Relaxed surfaces of LiTaO3 (R3c)

Miller indices refer to the conventional cell with roughly a = 5.2 Å, c = 13.8 Å. A slab's termination, or an adsorbate's site, needn't be the most stable one. Unless it was free, the lattice is the bulk crystal's, which may come from another functional.

A (10-10) slab with H added as an adsorbate (1 H, 10 Li, 30 O and 10 Ta atoms, net moment 1 μB), relaxed in r2SCAN with the first 20 atoms held:
51
Lattice="5.136 0 0 0 13.8005 0 0 0 21.2029" pbc="T T F"
O 4.759 4.011 5.311
O 0.362 10.907 5.3
Li 4.984 12.669 5.947
Li 0.124 5.781 5.975
O 1.57 1.649 6.271
O 3.575 8.538 6.271
O 1.81 6.359 6.54
O 3.314 13.256 6.537
Ta 0.191 2.894 6.575
Ta 4.943 9.792 6.573
O 4.035 1.965 7.546
O 1.11 8.874 7.54
Ta 2.538 0.648 7.678
Ta 2.594 7.547 7.679
O 0.761 4.054 7.904
O 4.375 10.955 7.901
Li 2.54 4.802 8.029
O 4.132 6.279 8.007
Li 2.597 11.71 8.014
O 1.004 13.179 8.007
O 1.572 6.401 9.118
O 3.551 13.315 9.139
Ta 0.007 5.309 9.331
Ta 5.112 12.197 9.326
O 1.849 1.72 9.392
Li 5.038 2.229 9.354
O 3.298 8.606 9.385
Li 0.116 9.12 9.357
O 3.61 3.989 9.496
O 1.509 10.866 9.517
Li 2.491 0.265 10.447
Li 2.611 7.126 10.424
O 0.963 4.212 10.736
O 4.15 11.089 10.71
O 4.308 6.339 10.836
Ta 2.558 3.147 10.908
Ta 2.565 10.002 10.923
O 0.749 13.217 10.922
O 3.999 1.55 11.006
O 1.295 8.359 11.085
Ta 5.023 7.587 12.049
Ta 0.112 0.723 12.056
O 1.517 1.858 12.246
O 3.432 3.879 12.289
O 3.819 8.986 12.348
O 1.673 10.771 12.281
Li 4.981 10.752 12.434
Li 5.059 4.745 12.566
O 0.386 6.518 13.379
O 4.573 13.721 13.644
H 4.129 0.207 14.443

A (10-10) slab with H added as an adsorbate (1 H, 10 Li, 30 O and 10 Ta atoms, net moment 1 μB), relaxed in r2SCAN with the first 20 atoms held:
51
Lattice="5.136 0 0 0 13.8005 0 0 0 21.2029" pbc="T T F"
O 4.759 4.011 5.311
O 0.362 10.907 5.3
Li 4.984 12.669 5.947
Li 0.124 5.781 5.975
O 1.57 1.649 6.271
O 3.575 8.538 6.271
O 1.81 6.359 6.54
O 3.314 13.256 6.537
Ta 0.191 2.894 6.575
Ta 4.943 9.792 6.573
O 4.035 1.965 7.546
O 1.11 8.874 7.54
Ta 2.538 0.648 7.678
Ta 2.594 7.547 7.679
O 0.761 4.054 7.904
O 4.375 10.955 7.901
Li 2.54 4.802 8.029
O 4.132 6.279 8.007
Li 2.597 11.71 8.014
O 1.004 13.179 8.007
O 1.582 6.417 9.124
O 3.524 13.3 9.146
Ta 0.018 5.287 9.323
Ta 5.103 12.243 9.309
O 1.837 1.714 9.354
Li 5.035 2.256 9.375
Li 0.102 9.166 9.374
O 3.625 3.992 9.501
O 3.327 8.612 9.475
O 1.567 10.912 9.468
Li 2.547 0.329 10.463
Li 2.6 7.119 10.457
O 0.976 4.209 10.731
O 4.261 11.018 10.717
Ta 2.587 10.071 10.805
O 0.832 13.214 10.836
O 4.344 6.355 10.851
O 3.975 1.585 10.999
Ta 2.592 3.148 10.972
O 1.212 8.452 11.025
Ta 0.176 0.734 12.01
Ta 5.073 7.571 12.041
O 1.593 1.91 12.285
O 3.457 4.011 12.271
O 1.812 10.727 12.299
Li 0.063 4.65 12.517
O 3.636 8.793 12.532
Li 0.234 11.719 12.474
O 0.679 6.511 13.232
H 3.148 9.076 13.313
O 4.779 13.465 13.324

A (10-10) slab with H added as an adsorbate (1 H, 10 Li, 30 O and 10 Ta atoms, net moment 1 μB), relaxed in r2SCAN with the first 20 atoms held:
51
Lattice="5.136 0 0 0 13.8005 0 0 0 21.2029" pbc="T T F"
O 4.759 4.011 5.311
O 0.362 10.907 5.3
Li 4.984 12.669 5.947
Li 0.124 5.781 5.975
O 1.57 1.649 6.271
O 3.575 8.538 6.271
O 1.81 6.359 6.54
O 3.314 13.256 6.537
Ta 0.191 2.894 6.575
Ta 4.943 9.792 6.573
O 4.035 1.965 7.546
O 1.11 8.874 7.54
Ta 2.538 0.648 7.678
Ta 2.594 7.547 7.679
O 0.761 4.054 7.904
O 4.375 10.955 7.901
Li 2.54 4.802 8.029
O 4.132 6.279 8.007
Li 2.597 11.71 8.014
O 1.004 13.179 8.007
O 1.578 6.428 9.127
O 3.521 13.309 9.139
O 1.827 1.724 9.343
Ta 0.007 5.302 9.348
Ta 5.114 12.244 9.31
Li 5.025 2.258 9.359
Li 0.198 9.194 9.378
O 3.627 4 9.495
O 3.306 8.671 9.455
O 1.551 10.908 9.596
Li 2.542 0.336 10.461
Li 2.535 7.106 10.524
O 0.979 4.246 10.741
O 4.216 11.062 10.727
O 4.308 6.387 10.8
Ta 2.673 9.951 10.818
O 0.814 13.232 10.85
O 3.975 1.613 10.981
Ta 2.582 3.166 10.978
O 1.169 8.492 11.011
Ta 0.161 0.766 12.004
Ta 4.965 7.652 12.022
O 1.599 1.921 12.279
O 3.447 4.031 12.269
O 3.548 8.837 12.333
O 1.73 10.829 12.395
Li 0.087 11.783 12.411
Li 5.123 4.778 12.634
H 2.087 10.523 13.235
O 0.427 6.597 13.317
O 4.714 13.497 13.302

A (10-10) slab with H added as an adsorbate (1 H, 10 Li, 30 O and 10 Ta atoms, net moment 1 μB), relaxed in r2SCAN with the first 20 atoms held:
51
Lattice="5.136 0 0 0 13.8005 0 0 0 21.2029" pbc="T T F"
O 0.314 6.608 5.315
O 4.84 13.507 5.3
Li 0.332 11.75 5.647
Li 4.843 4.844 5.703
O 1.678 1.804 6.415
O 3.324 4.084 6.406
O 3.448 8.695 6.418
O 1.813 10.979 6.403
Ta 0.203 0.732 6.67
Ta 4.933 7.637 6.676
O 4.018 1.602 7.675
Ta 2.596 3.136 7.738
O 1.11 8.507 7.689
Ta 2.54 10.037 7.741
O 4.346 6.339 7.916
O 0.79 13.242 7.917
O 0.923 3.979 8.103
O 4.213 10.879 8.103
Li 2.596 0.288 8.213
Li 2.543 7.187 8.208
Li 0.095 2.466 9.147
O 3.595 3.927 9.184
O 1.521 10.821 9.194
Li 0.098 9.261 9.283
O 1.872 1.618 9.368
Ta 5.114 5.245 9.398
O 3.335 8.482 9.435
Ta 5.088 12.181 9.354
O 3.561 13.257 9.587
O 1.546 6.387 9.717
Li 2.551 11.668 10.644
O 0.646 3.865 10.809
Li 2.577 4.267 10.788
O 4.315 10.905 10.754
O 1.052 12.964 10.769
O 4.084 6.057 10.864
Ta 2.654 7.498 10.935
Ta 2.346 0.68 11.088
O 1.172 8.857 11.198
O 3.352 2.438 11.525
Ta 4.943 9.759 12.101
Ta 5.036 2.864 12.208
O 3.459 13.548 12.164
O 1.017 1.332 12.388
O 1.743 6.359 12.429
O 3.641 8.433 12.438
Li 5.094 5.8 12.606
Li 5.108 12.79 12.668
H 2.164 6.461 13.288
O 0.324 10.919 13.35
O 4.876 4.082 13.493

A (10-10) slab (10 Li, 30 O and 10 Ta atoms), relaxed in r2SCAN with the first 20 atoms held:
50
Lattice="5.136 0 0 0 13.8005 0 0 0 21.2029" pbc="T T F"
O 0.314 6.608 5.315
O 4.84 13.507 5.3
Li 0.332 11.75 5.647
Li 4.843 4.844 5.703
O 1.678 1.804 6.415
O 3.324 4.084 6.406
O 3.448 8.695 6.418
O 1.813 10.979 6.403
Ta 0.203 0.732 6.67
Ta 4.933 7.637 6.676
O 4.018 1.602 7.675
Ta 2.596 3.136 7.738
O 1.11 8.507 7.689
Ta 2.54 10.037 7.741
O 4.346 6.339 7.916
O 0.79 13.242 7.917
O 0.923 3.979 8.103
O 4.213 10.879 8.103
Li 2.596 0.288 8.213
Li 2.543 7.187 8.208
Li 0.108 2.487 9.141
O 3.599 3.952 9.182
Li 0.009 9.23 9.246
O 1.51 10.845 9.185
Ta 5.093 12.179 9.347
O 1.879 1.627 9.351
Ta 5.125 5.279 9.377
O 3.266 8.505 9.385
O 1.572 6.305 9.561
O 3.563 13.265 9.58
Li 2.545 11.681 10.616
O 0.635 3.879 10.768
O 4.132 6.138 10.768
O 4.3 10.928 10.751
O 1.056 12.974 10.754
Li 2.539 4.497 10.872
Ta 2.616 7.461 11.044
Ta 2.358 0.693 11.071
O 1.142 8.833 11.175
O 3.338 2.453 11.538
Ta 4.936 9.766 12.07
Ta 5.043 2.864 12.173
O 1.822 6.261 12.162
O 3.461 13.558 12.152
O 0.997 1.319 12.35
O 3.609 8.472 12.431
Li 5.126 12.818 12.643
Li 0.206 5.77 12.874
O 0.358 10.91 13.31
O 4.952 4.024 13.509
